Relaxed structures from a DFT study of these cases:
- the reaction OH* + BuSH → SBu* + H2O (BuSH = butanethiol) on amorphous HfO2 with 6.7 OH per nm²
- the reaction BuSH → SBu* + H* (by S-H scission; BuSH = butanethiol) on amorphous HfO2 with 6.7 OH per nm²
- butanethiol adsorbed on amorphous HfO2 with 6.7 OH per nm²

They can include metastable forms and reference structures, such as a clean host or a free molecule. Learned potentials proposed many of the starting structures, and made any amorphous part.

A slab (C4H24Hf28O63S), relaxed in r2SCAN+rVV10 with the first 49 atoms held:
120
Lattice="11.0452 0 0 -0.3012 10.8186 0 0 0 35" pbc="T T F"
H 3.936 6.808 6
O 4.146 7.474 6.655
H 0.503 1.544 7.021
H 2.618 3.776 7.006
O 1.034 0.885 7.479
O 1.971 3.436 7.627
H 6.892 8.544 7.691
O 1.544 9.102 7.87
O 9.528 8.735 8.066
Hf 3.057 7.979 8.209
H 4.377 10.627 8.22
O 2.018 6.307 8.3
O 4.565 9.685 8.312
O 6.901 8.256 8.61
Hf -0.088 9.996 8.558
O 10.165 4.413 8.75
Hf 2.333 1.742 8.914
O 4.261 1.958 8.916
Hf 1.026 4.792 8.981
H 6.879 6.044 8.958
O 9.872 0.572 9.287
O 6.962 5.309 9.578
O 7.57 2.533 9.751
Hf 8.725 8.243 9.782
O 1.72 0.124 9.932
Hf 5.617 9.168 10.042
O 1.548 3.061 10.13
Hf 8.717 4.309 10.109
O 3.958 7.954 10.117
Hf 5.618 2.347 10.356
O 9.403 6.454 10.39
O 10.53 9.066 10.431
O 5.564 0.263 10.567
Hf 8.797 1.012 10.78
O 7.66 9.826 10.836
O 0.983 5.385 10.872
O 5.046 4.194 10.951
O 6.887 7.56 10.973
O 9.74 2.813 11.216
Hf 6.206 5.764 11.69
O 1.466 8.172 11.661
Hf 0.732 10.249 11.7
Hf -0.152 6.857 11.828
Hf 0.517 3.438 11.92
O 7.726 4.499 11.956
O 4.279 2.08 12.061
O 6.846 1.814 12.203
Hf 3.387 7.977 12.179
O 5.192 9.052 12.168
O 9.978 0.156 12.239
O 0.989 1.484 12.344
O 4.173 6.112 12.329
O 2.796 10.167 12.545
Hf 5.173 0.302 12.64
O 10.297 5.035 12.594
Hf 4.021 4.003 12.761
O 9.402 8.089 12.791
Hf 7.374 8.709 12.761
O 2.083 3.869 13.17
O 6.736 6.886 13.474
O 6.683 10.462 13.529
Hf 7.476 3.12 13.61
O 5.765 4.238 13.609
O 0.453 9.899 13.723
O 0.393 6.866 13.917
Hf 10.784 1.06 13.972
O 8.852 1.708 14.204
O -0.083 3.151 14.248
O 3.018 8.109 14.246
O 4.393 0.196 14.511
Hf 10.228 5.151 14.579
Hf 10.154 8.584 14.739
Hf 2.245 10.085 14.747
O 8.29 4.676 14.828
H 5.792 4.865 14.922
O 7.947 8.758 14.853
O 3.198 5.194 15.023
O 1.549 1.222 15.088
O 6.561 1.875 15.111
Hf 7.931 0.153 15.205
Hf 1.859 3.324 15.173
O 3.884 2.854 15.334
Hf 7.42 6.691 15.383
Hf 1.932 6.8 15.379
O 9.647 10.508 15.368
O 9.461 6.829 15.625
O 0.741 5.048 15.83
O 5.878 5.306 15.842
O 0.984 8.612 15.861
Hf 4.926 1.307 16.095
O 6.132 10.596 16.64
O 3.104 10.66 16.702
H 9.142 2.861 16.787
Hf 4.19 4.66 16.805
H 6.029 9.655 16.879
O 6.644 7.628 16.973
H 10.946 1.067 17.207
O 2.962 6.457 17.171
O 2.343 3.59 17.264
S 8.683 1.819 17.505
H 2.523 10.686 17.467
O 5.075 2.8 17.614
H 1.684 4.183 17.646
H 6.066 7.111 17.556
H 0.571 9.807 17.935
H 9.134 9.969 17.901
H 3.188 6.917 17.982
C 10.278 1.121 18.069
H 5.719 2.838 18.324
O 4.914 5.537 18.486
H 10.281 7.811 18.471
C 9.73 10.542 18.62
H 10.706 1.782 18.823
C -0.007 9.798 18.865
H 5.587 5.166 19.059
C 10.807 8.347 19.266
H 0.707 7.829 19.443
H 9.14 10.596 19.54
H 0.576 10.32 19.632
H 10.207 8.273 20.176

A slab (C4H24Hf28O63S), relaxed in r2SCAN+rVV10 with the first 49 atoms held:
120
Lattice="11.0452 0 0 -0.3012 10.8186 0 0 0 35" pbc="T T F"
H 3.936 6.808 6
O 4.146 7.474 6.655
H 0.503 1.544 7.021
H 2.618 3.776 7.006
O 1.034 0.885 7.479
O 1.971 3.436 7.627
H 6.892 8.544 7.691
O 1.544 9.102 7.87
O 9.528 8.735 8.066
Hf 3.057 7.979 8.209
H 4.377 10.627 8.22
O 2.018 6.307 8.3
O 4.565 9.685 8.312
O 6.901 8.256 8.61
Hf -0.088 9.996 8.558
O 10.165 4.413 8.75
Hf 2.333 1.742 8.914
O 4.261 1.958 8.916
Hf 1.026 4.792 8.981
H 6.879 6.044 8.958
O 9.872 0.572 9.287
O 6.962 5.309 9.578
O 7.57 2.533 9.751
Hf 8.725 8.243 9.782
O 1.72 0.124 9.932
Hf 5.617 9.168 10.042
O 1.548 3.061 10.13
Hf 8.717 4.309 10.109
O 3.958 7.954 10.117
Hf 5.618 2.347 10.356
O 9.403 6.454 10.39
O 10.53 9.066 10.431
O 5.564 0.263 10.567
Hf 8.797 1.012 10.78
O 7.66 9.826 10.836
O 0.983 5.385 10.872
O 5.046 4.194 10.951
O 6.887 7.56 10.973
O 9.74 2.813 11.216
Hf 6.206 5.764 11.69
O 1.466 8.172 11.661
Hf 0.732 10.249 11.7
Hf -0.152 6.857 11.828
Hf 0.517 3.438 11.92
O 7.726 4.499 11.956
O 4.279 2.08 12.061
O 6.846 1.814 12.203
Hf 3.387 7.977 12.179
O 5.192 9.052 12.168
O 9.971 0.16 12.245
O 0.988 1.482 12.343
O 4.172 6.112 12.329
O 2.795 10.168 12.545
Hf 5.175 0.303 12.639
O 10.297 5.037 12.594
Hf 4.023 4.001 12.764
O 9.4 8.089 12.79
Hf 7.372 8.709 12.759
O 2.085 3.875 13.166
O 6.732 6.889 13.473
O 6.686 10.462 13.525
Hf 7.475 3.121 13.615
O 5.767 4.242 13.611
O 0.454 9.898 13.721
O 0.39 6.866 13.917
Hf 10.784 1.06 13.975
O 8.855 1.716 14.238
O -0.081 3.153 14.234
O 3.016 8.11 14.247
O 4.398 0.181 14.512
Hf 10.222 5.147 14.579
Hf 10.152 8.58 14.735
Hf 2.243 10.082 14.746
O 8.28 4.692 14.811
H 5.79 4.871 14.922
O 7.942 8.757 14.854
O 3.198 5.203 15.021
O 1.545 1.224 15.088
O 6.552 1.868 15.098
Hf 7.929 0.152 15.203
Hf 1.855 3.325 15.164
O 3.883 2.859 15.308
Hf 7.42 6.694 15.381
Hf 1.927 6.798 15.375
O 9.647 10.499 15.358
O 9.461 6.83 15.627
O 0.74 5.044 15.826
O 5.875 5.314 15.842
O 0.981 8.614 15.863
Hf 4.917 1.317 16.082
O 6.123 10.607 16.65
O 3.095 10.676 16.701
Hf 4.186 4.67 16.801
H 6.003 9.665 16.875
O 6.649 7.635 16.978
O 2.951 6.458 17.172
H 10.005 1.81 17.309
O 2.349 3.583 17.255
H 2.501 10.732 17.455
O 5.076 2.811 17.602
H 1.687 4.167 17.643
H 6.072 7.117 17.561
H -0.165 10.546 17.562
S 8.763 1.432 17.66
H 8.481 9.851 17.865
H 3.155 6.915 17.992
H 5.742 2.864 18.29
H 1.679 8.872 18.277
C 8.933 10.657 18.449
O 4.904 5.543 18.488
H 10.339 8.315 18.505
C 10.435 10.461 18.559
H 5.57 5.164 19.063
C 10.768 9.092 19.147
H 0.121 0.434 19.185
C 1.225 8.873 19.27
H 8.459 10.653 19.432
H 1.449 7.915 19.745
H 1.693 9.657 19.873
H 10.291 8.99 20.128

A slab (C4H24Hf28O63S), relaxed in r2SCAN+rVV10 with the first 49 atoms held:
120
Lattice="11.0452 0 0 -0.3012 10.8186 0 0 0 35" pbc="T T F"
H 3.936 6.808 6
O 4.146 7.474 6.655
H 0.503 1.544 7.021
H 2.618 3.776 7.006
O 1.034 0.885 7.479
O 1.971 3.436 7.627
H 6.892 8.544 7.691
O 1.544 9.102 7.87
O 9.528 8.735 8.066
Hf 3.057 7.979 8.209
H 4.377 10.627 8.22
O 2.018 6.307 8.3
O 4.565 9.685 8.312
O 6.901 8.256 8.61
Hf -0.088 9.996 8.558
O 10.165 4.413 8.75
Hf 2.333 1.742 8.914
O 4.261 1.958 8.916
Hf 1.026 4.792 8.981
H 6.879 6.044 8.958
O 9.872 0.572 9.287
O 6.962 5.309 9.578
O 7.57 2.533 9.751
Hf 8.725 8.243 9.782
O 1.72 0.124 9.932
Hf 5.617 9.168 10.042
O 1.548 3.061 10.13
Hf 8.717 4.309 10.109
O 3.958 7.954 10.117
Hf 5.618 2.347 10.356
O 9.403 6.454 10.39
O 10.53 9.066 10.431
O 5.564 0.263 10.567
Hf 8.797 1.012 10.78
O 7.66 9.826 10.836
O 0.983 5.385 10.872
O 5.046 4.194 10.951
O 6.887 7.56 10.973
O 9.74 2.813 11.216
Hf 6.206 5.764 11.69
O 1.466 8.172 11.661
Hf 0.732 10.249 11.7
Hf -0.152 6.857 11.828
Hf 0.517 3.438 11.92
O 7.726 4.499 11.956
O 4.279 2.08 12.061
O 6.846 1.814 12.203
Hf 3.387 7.977 12.179
O 5.192 9.052 12.168
O 9.967 0.159 12.253
O 0.984 1.48 12.339
O 4.172 6.112 12.327
O 2.801 10.175 12.547
Hf 5.151 0.298 12.633
O 10.299 5.036 12.595
Hf 7.381 8.697 12.749
Hf 4.022 4.007 12.757
O 9.406 8.09 12.792
O 2.087 3.867 13.164
O 6.731 6.884 13.469
O 6.686 10.458 13.497
Hf 7.476 3.122 13.613
O 5.763 4.234 13.609
O 0.455 9.906 13.732
O 0.392 6.869 13.918
Hf 10.791 1.061 13.982
O 8.859 1.717 14.231
O -0.073 3.153 14.239
O 3.02 8.11 14.245
O 4.427 0.176 14.523
Hf 10.224 5.152 14.58
O 8.281 4.695 14.798
Hf 10.159 8.593 14.752
O 7.942 8.762 14.838
Hf 2.254 10.089 14.772
H 5.789 4.862 14.919
O 3.196 5.19 15.019
Hf 7.915 0.135 15.147
O 1.571 1.229 15.073
O 6.577 1.87 15.122
Hf 1.865 3.336 15.166
O 3.895 2.854 15.346
Hf 7.419 6.691 15.38
Hf 1.932 6.805 15.379
O 9.631 10.522 15.39
O 9.459 6.835 15.62
O 0.742 5.051 15.828
O 5.879 5.3 15.84
O 0.987 8.616 15.862
Hf 4.928 1.306 16.107
H 9.527 2.5 16.659
O 3.129 10.661 16.699
O 6.243 10.682 16.711
Hf 4.193 4.664 16.81
O 6.645 7.632 16.963
H 6.146 9.752 16.995
H 0.46 1.035 17.202
O 2.967 6.455 17.169
O 2.33 3.614 17.269
H 7.537 3.804 17.345
H 2.576 10.724 17.501
O 5.018 2.786 17.64
H 1.67 4.234 17.605
H 6.062 7.126 17.551
H 8.526 1.54 17.747
C 9.177 2.425 17.697
C 8.368 3.671 18.039
H 8.995 4.566 17.986
H 3.166 6.929 17.981
C 0.159 1.009 18.251
H 10.643 0.083 18.396
H 5.512 2.813 18.461
O 4.94 5.523 18.481
C 10.371 2.223 18.626
H -0.044 3.119 18.59
H 2.25 1.954 18.83
H 5.669 5.191 19.007
H 7.978 3.611 19.06
S 1.663 0.819 19.266
H 10.031 2.133 19.662

A slab (C4H24Hf28O63S), relaxed in r2SCAN+rVV10 with the first 49 atoms held:
120
Lattice="11.0452 0 0 -0.3012 10.8186 0 0 0 35" pbc="T T F"
H 3.936 6.808 6
O 4.146 7.474 6.655
H 0.503 1.544 7.021
H 2.618 3.776 7.006
O 1.034 0.885 7.479
O 1.971 3.436 7.627
H 6.892 8.544 7.691
O 1.544 9.102 7.87
O 9.528 8.735 8.066
Hf 3.057 7.979 8.209
H 4.377 10.627 8.22
O 2.018 6.307 8.3
O 4.565 9.685 8.312
O 6.901 8.256 8.61
Hf -0.088 9.996 8.558
O 10.165 4.413 8.75
Hf 2.333 1.742 8.914
O 4.261 1.958 8.916
Hf 1.026 4.792 8.981
H 6.879 6.044 8.958
O 9.872 0.572 9.287
O 6.962 5.309 9.578
O 7.57 2.533 9.751
Hf 8.725 8.243 9.782
O 1.72 0.124 9.932
Hf 5.617 9.168 10.042
O 1.548 3.061 10.13
Hf 8.717 4.309 10.109
O 3.958 7.954 10.117
Hf 5.618 2.347 10.356
O 9.403 6.454 10.39
O 10.53 9.066 10.431
O 5.564 0.263 10.567
Hf 8.797 1.012 10.78
O 7.66 9.826 10.836
O 0.983 5.385 10.872
O 5.046 4.194 10.951
O 6.887 7.56 10.973
O 9.74 2.813 11.216
Hf 6.206 5.764 11.69
O 1.466 8.172 11.661
Hf 0.732 10.249 11.7
Hf -0.152 6.857 11.828
Hf 0.517 3.438 11.92
O 7.726 4.499 11.956
O 4.279 2.08 12.061
O 6.846 1.814 12.203
Hf 3.387 7.977 12.179
O 5.192 9.052 12.168
O 9.956 0.162 12.264
O 0.98 1.476 12.337
O 4.173 6.113 12.33
O 2.798 10.173 12.545
Hf 5.157 0.303 12.632
O 10.298 5.037 12.594
Hf 7.381 8.697 12.745
Hf 4.024 4.006 12.762
O 9.403 8.09 12.786
O 2.089 3.869 13.162
O 6.731 6.885 13.469
O 6.687 10.458 13.493
Hf 7.474 3.12 13.619
O 5.767 4.236 13.612
O 0.453 9.903 13.731
O 0.388 6.873 13.917
Hf 10.79 1.062 13.988
O -0.07 3.154 14.228
O 3.012 8.112 14.243
O 8.86 1.723 14.261
O 4.415 0.193 14.513
Hf 10.223 5.151 14.579
Hf 10.154 8.591 14.746
O 8.28 4.691 14.808
O 7.943 8.765 14.833
Hf 2.261 10.089 14.757
H 5.793 4.862 14.93
O 3.202 5.196 15.016
Hf 7.913 0.129 15.145
O 1.575 1.226 15.066
O 6.563 1.858 15.107
Hf 1.866 3.334 15.167
O 3.895 2.856 15.336
Hf 7.415 6.693 15.379
Hf 1.933 6.796 15.376
O 9.634 10.52 15.4
O 9.455 6.835 15.616
O 0.745 5.054 15.818
O 5.881 5.304 15.847
O 0.976 8.613 15.872
Hf 4.923 1.309 16.107
O 3.152 10.631 16.688
O 6.247 10.687 16.712
H 10.009 2.417 16.785
Hf 4.191 4.667 16.816
O 6.64 7.645 16.956
H 6.153 9.76 17.003
O 2.963 6.467 17.167
H 0.939 0.971 17.302
O 2.341 3.612 17.255
H 8.025 3.681 17.469
H 2.658 10.484 17.517
O 5.035 2.799 17.625
H 1.671 4.196 17.629
H 6.065 7.141 17.552
H 7.709 1.982 17.808
C 9.81 2.489 17.863
H 0.58 9.387 17.902
H 3.163 6.935 17.982
H 9.646 0.352 18.093
C 8.342 2.832 18.079
H 10.44 3.307 18.234
C 0.657 0.911 18.355
H 5.548 2.82 18.435
C 10.217 1.177 18.531
O 4.92 5.532 18.49
H 1.252 1.656 18.886
S 0.93 10.115 18.986
H 8.151 3.062 19.132
H 5.618 5.192 19.051
H 9.963 1.202 19.596

A slab (C4H24Hf28O63S), relaxed in r2SCAN+rVV10 with the first 49 atoms held:
120
Lattice="11.0452 0 0 -0.3012 10.8186 0 0 0 35" pbc="T T F"
H 3.936 6.808 6
O 4.146 7.474 6.655
H 0.503 1.544 7.021
H 2.618 3.776 7.006
O 1.034 0.885 7.479
O 1.971 3.436 7.627
H 6.892 8.544 7.691
O 1.544 9.102 7.87
O 9.528 8.735 8.066
Hf 3.057 7.979 8.209
H 4.377 10.627 8.22
O 2.018 6.307 8.3
O 4.565 9.685 8.312
O 6.901 8.256 8.61
Hf -0.088 9.996 8.558
O 10.165 4.413 8.75
Hf 2.333 1.742 8.914
O 4.261 1.958 8.916
Hf 1.026 4.792 8.981
H 6.879 6.044 8.958
O 9.872 0.572 9.287
O 6.962 5.309 9.578
O 7.57 2.533 9.751
Hf 8.725 8.243 9.782
O 1.72 0.124 9.932
Hf 5.617 9.168 10.042
O 1.548 3.061 10.13
Hf 8.717 4.309 10.109
O 3.958 7.954 10.117
Hf 5.618 2.347 10.356
O 9.403 6.454 10.39
O 10.53 9.066 10.431
O 5.564 0.263 10.567
Hf 8.797 1.012 10.78
O 7.66 9.826 10.836
O 0.983 5.385 10.872
O 5.046 4.194 10.951
O 6.887 7.56 10.973
O 9.74 2.813 11.216
Hf 6.206 5.764 11.69
O 1.466 8.172 11.661
Hf 0.732 10.249 11.7
Hf -0.152 6.857 11.828
Hf 0.517 3.438 11.92
O 7.726 4.499 11.956
O 4.279 2.08 12.061
O 6.846 1.814 12.203
Hf 3.387 7.977 12.179
O 5.192 9.052 12.168
O 9.978 0.156 12.238
O 0.99 1.483 12.343
O 4.173 6.112 12.33
O 2.798 10.166 12.546
Hf 5.172 0.302 12.64
O 10.297 5.035 12.594
Hf 4.021 4.003 12.761
O 9.401 8.089 12.791
Hf 7.373 8.709 12.761
O 2.083 3.868 13.17
O 6.734 6.886 13.474
O 6.682 10.461 13.53
Hf 7.475 3.12 13.611
O 5.764 4.237 13.612
O 0.454 9.897 13.722
O 0.392 6.866 13.917
Hf 10.784 1.06 13.971
O 8.852 1.709 14.206
O -0.083 3.151 14.246
O 3.017 8.108 14.246
O 4.394 0.196 14.512
Hf 10.227 5.15 14.578
Hf 10.154 8.582 14.737
Hf 2.245 10.083 14.747
O 8.288 4.679 14.825
H 5.791 4.866 14.928
O 7.946 8.757 14.855
O 3.198 5.193 15.022
O 1.547 1.221 15.089
O 6.562 1.874 15.115
Hf 7.932 0.152 15.205
Hf 1.858 3.323 15.172
O 3.884 2.853 15.336
Hf 7.42 6.691 15.385
Hf 1.932 6.798 15.379
O 9.648 10.506 15.36
O 9.462 6.83 15.627
O 0.74 5.046 15.829
O 5.877 5.307 15.848
O 0.984 8.612 15.86
Hf 4.927 1.306 16.096
O 6.133 10.596 16.643
O 3.103 10.656 16.702
H 9.279 2.788 16.834
Hf 4.188 4.657 16.807
H 6.031 9.656 16.885
O 6.652 7.628 16.979
O 2.962 6.458 17.168
H 10.947 0.894 17.265
O 2.34 3.587 17.264
S 8.728 1.77 17.52
H 2.523 10.676 17.467
O 5.074 2.799 17.616
H 1.68 4.178 17.646
H 6.083 7.112 17.57
H 9.042 9.85 17.848
H 3.18 6.912 17.986
H 0.475 9.589 18.043
C 10.26 0.959 18.11
H 5.728 2.843 18.316
H 10.053 7.638 18.435
O 4.894 5.527 18.499
C 9.616 10.384 18.614
H 10.701 1.574 18.896
C -0.172 9.579 18.927
H 5.533 5.143 19.1
C 10.554 8.13 19.273
H 0.417 7.567 19.496
H 8.97 10.444 19.496
H 0.376 10.056 19.747
H 9.895 8.063 20.142

A slab (C4H24Hf28O63S), relaxed in r2SCAN+rVV10 with the first 49 atoms held:
120
Lattice="11.0452 0 0 -0.3012 10.8186 0 0 0 35" pbc="T T F"
H 3.936 6.808 6
O 4.146 7.474 6.655
H 0.503 1.544 7.021
H 2.618 3.776 7.006
O 1.034 0.885 7.479
O 1.971 3.436 7.627
H 6.892 8.544 7.691
O 1.544 9.102 7.87
O 9.528 8.735 8.066
Hf 3.057 7.979 8.209
H 4.377 10.627 8.22
O 2.018 6.307 8.3
O 4.565 9.685 8.312
O 6.901 8.256 8.61
Hf -0.088 9.996 8.558
O 10.165 4.413 8.75
Hf 2.333 1.742 8.914
O 4.261 1.958 8.916
Hf 1.026 4.792 8.981
H 6.879 6.044 8.958
O 9.872 0.572 9.287
O 6.962 5.309 9.578
O 7.57 2.533 9.751
Hf 8.725 8.243 9.782
O 1.72 0.124 9.932
Hf 5.617 9.168 10.042
O 1.548 3.061 10.13
Hf 8.717 4.309 10.109
O 3.958 7.954 10.117
Hf 5.618 2.347 10.356
O 9.403 6.454 10.39
O 10.53 9.066 10.431
O 5.564 0.263 10.567
Hf 8.797 1.012 10.78
O 7.66 9.826 10.836
O 0.983 5.385 10.872
O 5.046 4.194 10.951
O 6.887 7.56 10.973
O 9.74 2.813 11.216
Hf 6.206 5.764 11.69
O 1.466 8.172 11.661
Hf 0.732 10.249 11.7
Hf -0.152 6.857 11.828
Hf 0.517 3.438 11.92
O 7.726 4.499 11.956
O 4.279 2.08 12.061
O 6.846 1.814 12.203
Hf 3.387 7.977 12.179
O 5.192 9.052 12.168
O 9.975 0.163 12.246
O 0.992 1.487 12.344
O 4.178 6.115 12.337
O 2.791 10.174 12.545
Hf 5.167 0.299 12.636
O 10.289 5.041 12.593
Hf 4.037 3.984 12.798
O 9.407 8.097 12.797
Hf 7.382 8.707 12.756
O 2.081 3.928 13.154
O 6.747 6.893 13.475
O 6.694 10.465 13.52
Hf 7.491 3.132 13.58
O 5.802 4.281 13.598
O 0.448 9.906 13.728
O 0.394 6.87 13.92
Hf 10.783 1.063 13.981
O 8.854 1.721 14.214
O -0.074 3.155 14.217
O 3.013 8.116 14.247
O 4.423 0.141 14.514
Hf 10.239 5.153 14.577
O 8.303 4.671 14.843
Hf 10.154 8.605 14.753
Hf 2.245 10.086 14.753
H 5.822 4.872 14.912
O 7.947 8.769 14.855
O 3.22 5.24 15.035
O 1.557 1.232 15.073
O 6.555 1.895 15.079
O 3.894 2.858 15.11
Hf 1.866 3.319 15.131
Hf 7.92 0.164 15.184
Hf 7.432 6.71 15.388
Hf 1.922 6.812 15.376
O 9.633 10.528 15.387
O 9.474 6.836 15.623
O 0.758 5.031 15.819
O 5.906 5.309 15.84
O 0.986 8.627 15.865
Hf 4.893 1.369 16.035
H 8.16 3.32 16.522
O 3.095 10.724 16.695
O 6.152 10.705 16.659
Hf 4.203 4.737 16.799
O 6.677 7.621 16.991
H 6.03 9.786 16.953
O 2.449 3.508 17.202
O 2.919 6.472 17.194
H 2.485 10.797 17.433
S 8.342 2.417 17.513
O 5.102 2.881 17.531
H 10.637 3.131 17.52
H 9.197 5.209 17.63
H 6.105 7.112 17.588
H 1.784 3.992 17.706
H 5.977 2.94 17.945
H 3.116 6.943 18.007
C 9.808 3.239 18.225
H 0.522 5.368 18.322
H 10.158 7.399 18.372
C 9.54 4.702 18.538
O 4.923 5.62 18.474
H 5.557 5.172 19.037
H 10.061 2.673 19.123
C 10.765 5.443 19.064
H 8.719 4.774 19.26
C 10.47 6.919 19.302
H 0.304 7.446 19.675
H 0.076 4.969 19.985
H 9.666 7.048 20.031

A slab (H14Hf28O63), relaxed in r2SCAN+rVV10 with the first 49 atoms held:
105
Lattice="11.0452 0 0 -0.3012 10.8186 0 0 0 35" pbc="T T F"
H 3.936 6.808 6
O 4.146 7.474 6.655
H 0.503 1.544 7.021
H 2.618 3.776 7.006
O 1.034 0.885 7.479
O 1.971 3.436 7.627
H 6.892 8.544 7.691
O 1.544 9.102 7.87
O 9.528 8.735 8.066
Hf 3.057 7.979 8.209
H 4.377 10.627 8.22
O 2.018 6.307 8.3
O 4.565 9.685 8.312
O 6.901 8.256 8.61
Hf -0.088 9.996 8.558
O 10.165 4.413 8.75
Hf 2.333 1.742 8.914
O 4.261 1.958 8.916
Hf 1.026 4.792 8.981
H 6.879 6.044 8.958
O 9.872 0.572 9.287
O 6.962 5.309 9.578
O 7.57 2.533 9.751
Hf 8.725 8.243 9.782
O 1.72 0.124 9.932
Hf 5.617 9.168 10.042
O 1.548 3.061 10.13
Hf 8.717 4.309 10.109
O 3.958 7.954 10.117
Hf 5.618 2.347 10.356
O 9.403 6.454 10.39
O 10.53 9.066 10.431
O 5.564 0.263 10.567
Hf 8.797 1.012 10.78
O 7.66 9.826 10.836
O 0.983 5.385 10.872
O 5.046 4.194 10.951
O 6.887 7.56 10.973
O 9.74 2.813 11.216
Hf 6.206 5.764 11.69
O 1.466 8.172 11.661
Hf 0.732 10.249 11.7
Hf -0.152 6.857 11.828
Hf 0.517 3.438 11.92
O 7.726 4.499 11.956
O 4.279 2.08 12.061
O 6.846 1.814 12.203
Hf 3.387 7.977 12.179
O 5.192 9.052 12.168
O 9.956 0.164 12.263
O 0.979 1.477 12.339
O 4.173 6.113 12.329
O 2.796 10.178 12.549
Hf 5.153 0.3 12.634
O 10.298 5.038 12.595
Hf 7.384 8.698 12.744
Hf 4.027 4.004 12.769
O 9.406 8.091 12.791
O 2.089 3.871 13.159
O 6.734 6.886 13.467
O 6.689 10.46 13.489
Hf 7.483 3.127 13.609
O 5.776 4.246 13.606
O 0.45 9.904 13.729
O 0.391 6.871 13.919
Hf 10.789 1.063 13.99
O -0.07 3.154 14.23
O 3.018 8.109 14.242
O 8.86 1.726 14.261
O 4.431 0.149 14.531
Hf 10.226 5.154 14.58
O 8.283 4.7 14.8
Hf 10.156 8.595 14.752
O 7.942 8.765 14.833
Hf 2.248 10.084 14.76
H 5.802 4.865 14.921
O 3.202 5.2 15.011
Hf 7.912 0.13 15.142
O 1.574 1.225 15.069
O 6.564 1.867 15.094
Hf 1.864 3.327 15.16
O 3.908 2.861 15.288
Hf 7.419 6.695 15.374
Hf 1.93 6.802 15.376
O 9.629 10.52 15.393
O 9.459 6.839 15.619
O 0.748 5.048 15.82
O 5.883 5.307 15.841
O 0.994 8.62 15.86
Hf 4.929 1.324 16.084
O 3.114 10.677 16.709
O 6.242 10.697 16.707
Hf 4.19 4.67 16.796
O 6.629 7.651 16.946
H 6.147 9.768 16.99
O 2.353 3.585 17.245
O 2.961 6.452 17.17
H 6.034 7.15 17.524
H 2.509 10.734 17.453
O 5.034 2.796 17.613
H 1.681 4.163 17.626
H 3.175 6.919 17.981
H 5.282 2.783 18.538
O 4.922 5.521 18.484
H 5.711 5.204 18.927

A slab (C4H22Hf28O62S), relaxed in r2SCAN+rVV10 with the first 49 atoms held:
117
Lattice="11.0452 0 0 -0.3012 10.8186 0 0 0 35" pbc="T T F"
H 3.936 6.808 6
O 4.147 7.473 6.655
H 0.503 1.544 7.021
H 2.618 3.776 7.005
O 1.034 0.885 7.479
O 1.971 3.436 7.627
H 6.892 8.544 7.691
O 1.544 9.102 7.869
O 9.528 8.735 8.066
Hf 3.057 7.979 8.209
H 4.377 10.627 8.22
O 2.018 6.307 8.3
O 4.565 9.685 8.311
O 6.901 8.257 8.61
Hf -0.088 9.996 8.559
O 10.165 4.413 8.75
Hf 2.333 1.742 8.914
O 4.261 1.958 8.916
Hf 1.026 4.792 8.981
H 6.879 6.044 8.958
O 9.872 0.572 9.287
O 6.962 5.309 9.578
O 7.571 2.533 9.751
Hf 8.725 8.243 9.782
O 1.72 0.124 9.932
Hf 5.617 9.168 10.042
O 1.548 3.061 10.13
Hf 8.717 4.309 10.109
O 3.958 7.954 10.117
Hf 5.618 2.347 10.356
O 9.403 6.454 10.389
O 10.53 9.066 10.431
O 5.564 0.263 10.567
Hf 8.797 1.012 10.78
O 7.66 9.826 10.836
O 0.983 5.385 10.872
O 5.046 4.194 10.951
O 6.887 7.56 10.973
O 9.74 2.813 11.216
Hf 6.206 5.764 11.69
O 1.466 8.172 11.661
Hf 0.733 10.249 11.7
Hf -0.152 6.857 11.828
Hf 0.517 3.438 11.92
O 7.726 4.499 11.956
O 4.279 2.079 12.061
O 6.846 1.814 12.203
Hf 3.387 7.977 12.179
O 5.192 9.052 12.168
O 9.973 0.154 12.255
O 0.984 1.477 12.338
O 4.165 6.115 12.323
Hf 5.182 0.305 12.635
O 10.314 5.048 12.616
O 2.806 10.175 12.569
Hf 4.01 3.998 12.733
O 9.424 8.1 12.787
Hf 7.383 8.666 12.767
O 2.083 3.828 13.158
O 6.791 6.859 13.482
O 6.684 10.444 13.508
Hf 7.493 3.148 13.615
O 5.754 4.259 13.584
O 0.47 9.908 13.74
O 0.414 6.886 13.927
Hf 10.783 1.058 13.981
O 8.856 1.716 14.222
O 10.954 3.152 14.239
O 3.015 8.109 14.251
O 4.423 0.239 14.53
Hf 10.185 5.169 14.604
H 5.757 4.99 14.739
Hf 10.151 8.61 14.744
O 8.276 4.673 14.767
O 7.996 8.799 14.84
Hf 2.274 10.108 14.752
O 3.152 5.186 14.937
Hf 7.922 0.144 15.142
O 1.568 1.231 15.076
O 6.572 1.901 15.092
Hf 1.802 3.309 15.146
O 3.887 2.881 15.304
Hf 1.899 6.835 15.371
O 9.649 10.546 15.403
Hf 7.378 6.779 15.527
O 9.462 6.868 15.595
O 5.767 5.436 15.696
O 0.737 5.059 15.838
O 1.02 8.614 15.899
Hf 4.986 1.327 16.12
O 6.065 8.119 16.391
Hf 4.183 4.595 16.547
H 6.056 9.695 16.707
O 3.136 10.703 16.712
O 6.212 10.7 16.663
H 5.387 7.69 16.921
O 2.381 3.58 17.229
O 3.169 6.398 17.168
O 5.235 2.985 17.516
H 2.538 10.723 17.464
H 8.241 8.572 17.585
H 1.71 4.128 17.65
H 6.11 3.275 17.828
S 7.471 5.59 17.867
H 9.972 8.497 17.919
H 3.104 6.829 18.023
H 9.488 0.008 18.17
H 9.771 6.05 18.357
C 8.991 8.673 18.377
C 8.843 6.172 18.927
C 8.931 10.089 18.935
H 7.931 10.322 19.309
C 8.737 7.607 19.434
H 8.886 5.484 19.774
H 9.635 10.215 19.761
H 7.749 7.76 19.883
H 9.471 7.737 20.241
